Relaxed structures from a DFT study of these cases:
- Cu (Fm-3m)
- pseudomorphic Cu on bare ZrN(100)

They can include metastable forms and reference structures, such as a clean host or a free molecule. Learned potentials proposed many of the starting structures, and made any amorphous part.

Whole layers (CuN8Zr8), relaxed in r2SCAN+rVV10 with the first 4 atoms held:
17
Lattice="2.693 -1.7953 0 1.7953 2.693 0 0 0 38.1" pbc="T T F"
Zr 0 0 2
N 2.244 0.449 2
N 0 0 4.289
Zr 2.244 0.449 4.289
Zr 0 0 6.58
N 2.244 0.449 6.588
N 0 0 8.848
Zr 2.244 0.449 8.883
Zr 0 0 11.14
N 2.244 0.449 11.176
N 0 0 13.424
Zr 2.244 0.449 13.446
Zr 0 0 15.725
N 2.244 0.449 15.793
N 0 0 17.946
Zr 2.244 0.449 18.059
Cu 0 0 19.936

Whole layers (CuN8Zr8), relaxed in r2SCAN+rVV10 with the first 4 atoms held:
17
Lattice="2.693 -1.7953 0 1.7953 2.693 0 0 0 38.1" pbc="T T F"
Zr 0 0 2
N 2.244 0.449 2
N 0 0 4.289
Zr 2.244 0.449 4.289
Zr 0 0 6.589
N 2.244 0.449 6.582
N 0 0 8.858
Zr 2.244 0.449 8.877
Zr 0 0 11.144
N 2.244 0.449 11.181
N 0 0 13.416
Zr 2.244 0.449 13.467
Zr 0 0 15.733
N 2.244 0.449 15.82
N 0 0 17.955
Zr 2.244 0.449 18.096
Cu 2.244 0.449 20.723

Whole layers (CuN8Zr8), relaxed in r2SCAN+rVV10 with the first 4 atoms held:
17
Lattice="2.693 -1.7953 0 1.7953 2.693 0 0 0 38.1" pbc="T T F"
Zr 0 0 2
N 2.244 0.449 2
N 0 0 4.289
Zr 2.244 0.449 4.289
Zr 0 0 6.586
N 2.244 0.449 6.584
N 0 0 8.859
Zr 2.244 0.449 8.875
Zr 0 0 11.149
N 2.244 0.449 11.173
N 0 0 13.424
Zr 2.244 0.449 13.456
Zr 0 0 15.739
N 2.244 0.449 15.818
N 0 0 17.934
Zr 2.244 0.449 18.12
Cu 1.347 -0.898 20.417

Whole layers (CuN8Zr8), relaxed in PBEsol with the first 4 atoms held:
17
Lattice="2.693 -1.7953 0 1.7953 2.693 0 0 0 38.1" pbc="T T F"
Zr 0 0 2
N 2.244 0.449 2
N 0 0 4.289
Zr 2.244 0.449 4.289
Zr 0 0 6.56
N 2.244 0.449 6.565
N 0 0 8.81
Zr 2.244 0.449 8.843
Zr 0 0 11.084
N 2.244 0.449 11.116
N 0 0 13.354
Zr 2.244 0.449 13.368
Zr 0 0 15.63
N 2.244 0.449 15.686
N 0 0 17.851
Zr 2.244 0.449 17.911
Cu 0 0 19.794

Whole layers (CuN8Zr8), relaxed in rev-vdW-DF2 with the first 4 atoms held:
17
Lattice="2.693 -1.7953 0 1.7953 2.693 0 0 0 38.1" pbc="T T F"
Zr 0 0 2
N 2.244 0.449 2
N 0 0 4.289
Zr 2.244 0.449 4.289
Zr 0 0 6.582
N 2.244 0.449 6.589
N 0 0 8.852
Zr 2.244 0.449 8.885
Zr 0 0 11.145
N 2.244 0.449 11.179
N 0 0 13.432
Zr 2.244 0.449 13.451
Zr 0 0 15.73
N 2.244 0.449 15.793
N 0 0 17.969
Zr 2.244 0.449 18.044
Cu 0 0 19.975

Whole layers (CuN8Zr8), relaxed in RPBE with the first 4 atoms held:
17
Lattice="2.693 -1.7953 0 1.7953 2.693 0 0 0 38.1" pbc="T T F"
Zr 0 0 2
N 2.244 0.449 2
N 0 0 4.289
Zr 2.244 0.449 4.289
Zr 0 0 6.614
N 2.244 0.449 6.622
N 0 0 8.91
Zr 2.244 0.449 8.947
Zr 0 0 11.23
N 2.244 0.449 11.27
N 0 0 13.544
Zr 2.244 0.449 13.571
Zr 0 0 15.878
N 2.244 0.449 15.945
N 0 0 18.139
Zr 2.244 0.449 18.233
Cu 0 0 20.217

Whole layers (Cu2N8Zr8), relaxed in r2SCAN+rVV10 with the first 4 atoms held:
18
Lattice="2.693 -1.7953 0 1.7953 2.693 0 0 0 38.1" pbc="T T F"
Zr 0 0 2
N 2.244 0.449 2
N 0 0 4.289
Zr 2.244 0.449 4.289
Zr 0 0 6.587
N 2.244 0.449 6.584
N 0 0 8.868
Zr 2.244 0.449 8.873
Zr 0 0 11.163
N 2.244 0.449 11.158
N 0 0 13.445
Zr 2.244 0.449 13.438
Zr 0 0 15.727
N 2.244 0.449 15.805
N 0 0 17.926
Zr 2.244 0.449 18.109
Cu 0 0 19.971
Cu 2.244 0.449 20.845

Whole layers (Cu2N8Zr8), relaxed in r2SCAN+rVV10 with the first 4 atoms held:
18
Lattice="2.693 -1.7953 0 1.7953 2.693 0 0 0 38.1" pbc="T T F"
Zr 0 0 2
N 2.244 0.449 2
N 0 0 4.289
Zr 2.244 0.449 4.289
N 2.244 0.448 6.581
Zr 1.795 2.692 6.589
Zr 2.244 0.448 8.873
N 1.795 2.692 8.862
Zr 1.794 2.691 11.149
N 2.243 0.447 11.173
N 1.794 2.691 13.421
Zr 2.243 0.447 13.461
Zr 1.794 2.69 15.731
N 2.243 0.446 15.824
N 1.794 2.69 17.912
Zr 2.242 0.445 18.128
Cu 0.885 1.327 20.628
Cu 3.129 1.776 20.631

Whole layers (Cu2N8Zr8), relaxed in r2SCAN+rVV10 with the first 4 atoms held:
18
Lattice="2.693 -1.7953 0 1.7953 2.693 0 0 0 38.1" pbc="T T F"
Zr 0 0 2
N 2.244 0.449 2
N 0 0 4.289
Zr 2.244 0.449 4.289
Zr 0 0 6.587
N 2.244 0.449 6.584
N 0 0 8.868
Zr 2.244 0.449 8.873
Zr 0 0 11.163
N 2.244 0.449 11.158
N 0 0 13.445
Zr 2.244 0.449 13.439
Zr 0 0 15.727
N 2.244 0.449 15.804
N 0 0 17.927
Zr 2.244 0.449 18.108
Cu 0 0 19.971
Cu 2.244 0.449 20.845

Whole layers (Cu2N8Zr8), relaxed in PBEsol with the first 4 atoms held:
18
Lattice="2.693 -1.7953 0 1.7953 2.693 0 0 0 38.1" pbc="T T F"
Zr 0 0 2
N 2.244 0.449 2
N 0 0 4.289
Zr 2.244 0.449 4.289
Zr 0 0 6.563
N 2.244 0.449 6.562
N 0 0 8.824
Zr 2.244 0.449 8.836
Zr 0 0 11.101
N 2.244 0.449 11.102
N 0 0 13.369
Zr 2.244 0.449 13.361
Zr 0 0 15.632
N 2.244 0.449 15.699
N 0 0 17.826
Zr 2.244 0.449 17.96
Cu 0 0 19.829
Cu 2.244 0.449 20.715

Whole layers (Cu2N8Zr8), relaxed in rev-vdW-DF2 with the first 4 atoms held:
18
Lattice="2.693 -1.7953 0 1.7953 2.693 0 0 0 38.1" pbc="T T F"
Zr 0 0 2
N 2.244 0.449 2
N 0 0 4.289
Zr 2.244 0.449 4.289
Zr 0 0 6.586
N 2.244 0.449 6.585
N 0 0 8.867
Zr 2.244 0.449 8.877
Zr 0 0 11.162
N 2.244 0.449 11.163
N 0 0 13.447
Zr 2.244 0.449 13.443
Zr 0 0 15.729
N 2.244 0.449 15.802
N 0 0 17.942
Zr 2.244 0.449 18.085
Cu 0 0 19.985
Cu 2.244 0.449 20.892

Whole layers (Cu2N8Zr8), relaxed in RPBE with the first 4 atoms held:
18
Lattice="2.693 -1.7953 0 1.7953 2.693 0 0 0 38.1" pbc="T T F"
Zr 0 0 2
N 2.244 0.449 2
N 0 0 4.289
Zr 2.244 0.449 4.289
Zr 0 0 6.622
N 2.244 0.449 6.617
N 0 0 8.929
Zr 2.244 0.449 8.937
Zr 0 0 11.252
N 2.244 0.449 11.254
N 0 0 13.563
Zr 2.244 0.449 13.563
Zr 0 0 15.875
N 2.244 0.449 15.955
N 0 0 18.115
Zr 2.244 0.449 18.269
Cu 0 0 20.194
Cu 2.244 0.449 21.161

Whole layers (Cu3N8Zr8), relaxed in r2SCAN+rVV10 with the first 4 atoms held:
19
Lattice="2.693 -1.7953 0 1.7953 2.693 0 0 0 38.1" pbc="T T F"
Zr 0 0 2
N 2.244 0.449 2
N 0 0 4.289
Zr 2.244 0.449 4.289
Zr 0 0 6.59
N 2.244 0.449 6.581
N 0 0 8.87
Zr 2.244 0.449 8.872
Zr 0 0 11.162
N 2.244 0.449 11.161
N 0 0 13.441
Zr 2.244 0.449 13.446
Zr 0 0 15.717
N 2.244 0.449 15.809
N 0 0 17.942
Zr 2.244 0.449 18.103
Cu 0 0 19.923
Cu 2.244 0.449 21.088
Cu 0 0 22.227

Whole layers (Cu3N8Zr8), relaxed in r2SCAN+rVV10 with the first 4 atoms held:
19
Lattice="2.693 -1.7953 0 1.7953 2.693 0 0 0 38.1" pbc="T T F"
Zr 0 0 2
N 2.244 0.449 2
N 0 0 4.289
Zr 2.244 0.449 4.289
Zr 0 0 6.587
N 2.244 0.449 6.583
N 0 0 8.868
Zr 2.244 0.449 8.873
Zr 0 0 11.163
N 2.244 0.449 11.16
N 0 0 13.443
Zr 2.244 0.449 13.443
Zr 0 0 15.725
N 2.244 0.449 15.804
N 0 0 17.951
Zr 2.244 0.449 18.116
Cu 0 0 20.05
Cu 2.244 0.449 20.858
Cu 0.898 1.347 22.508

Whole layers (Cu3N8Zr8), relaxed in r2SCAN+rVV10 with the first 4 atoms held:
19
Lattice="2.693 -1.7953 0 1.7953 2.693 0 0 0 38.1" pbc="T T F"
Zr 0 0 2
N 2.244 0.449 2
N 0 0 4.289
Zr 2.244 0.449 4.289
Zr 0 0 6.59
N 2.244 0.449 6.582
N 0.001 0 8.87
Zr 2.245 0.449 8.873
Zr 0.001 0 11.163
N 2.245 0.449 11.162
N 0.001 0 13.442
Zr 2.245 0.449 13.447
Zr 0.002 0 15.718
N 2.246 0.449 15.81
N 0.002 0 17.944
Zr 2.246 0.449 18.105
Cu 0.002 0 19.925
Cu 2.248 0.448 21.09
Cu 0.005 -0.002 22.229

Whole layers (Cu3N8Zr8), relaxed in PBEsol with the first 4 atoms held:
19
Lattice="2.693 -1.7953 0 1.7953 2.693 0 0 0 38.1" pbc="T T F"
Zr 0 0 2
N 2.244 0.449 2
N 0 0 4.289
Zr 2.244 0.449 4.289
Zr 0 0 6.567
N 2.244 0.449 6.56
Zr 2.244 0.449 8.835
N 1.795 2.693 8.828
N 2.244 0.449 11.106
Zr 1.795 2.693 11.103
Zr 2.244 0.448 13.369
N 1.795 2.693 13.368
Zr 4.488 0.897 15.626
N 2.244 0.448 15.707
N 4.488 0.897 17.84
Zr 2.243 0.448 17.962
Cu 1.795 2.692 19.788
Cu 2.243 0.448 20.969
Cu 4.487 0.897 22.09

Whole layers (Cu3N8Zr8), relaxed in rev-vdW-DF2 with the first 4 atoms held:
19
Lattice="2.693 -1.7953 0 1.7953 2.693 0 0 0 38.1" pbc="T T F"
Zr 0 0 2
N 2.244 0.449 2
N 0 0 4.289
Zr 2.244 0.449 4.289
Zr 0 0 6.591
N 2.244 0.449 6.584
N 0 0 8.87
Zr 2.244 0.449 8.877
Zr 0 0 11.164
N 2.244 0.449 11.167
N 0 0 13.447
Zr 2.244 0.449 13.451
Zr 0 0 15.725
N 2.244 0.449 15.81
N 0 0 17.959
Zr 2.244 0.449 18.094
Cu 0 0 19.952
Cu 2.244 0.449 21.13
Cu 0 0 22.303

Whole layers (Cu3N8Zr8), relaxed in RPBE with the first 4 atoms held:
19
Lattice="2.693 -1.7953 0 1.7953 2.693 0 0 0 38.1" pbc="T T F"
Zr 0 0 2
N 2.244 0.449 2
N 0 0 4.289
Zr 2.244 0.449 4.289
Zr 0 0 6.625
N 2.244 0.449 6.617
N 0 0 8.931
Zr 2.244 0.449 8.938
Zr 0 0 11.253
N 2.244 0.449 11.259
N 0 0 13.563
Zr 2.244 0.449 13.571
Zr 0 0 15.873
N 2.245 0.449 15.961
N 0.001 0 18.138
Zr 2.245 0.449 18.278
Cu 0.001 0 20.182
Cu 2.245 0.449 21.393
Cu 0.001 0 22.611
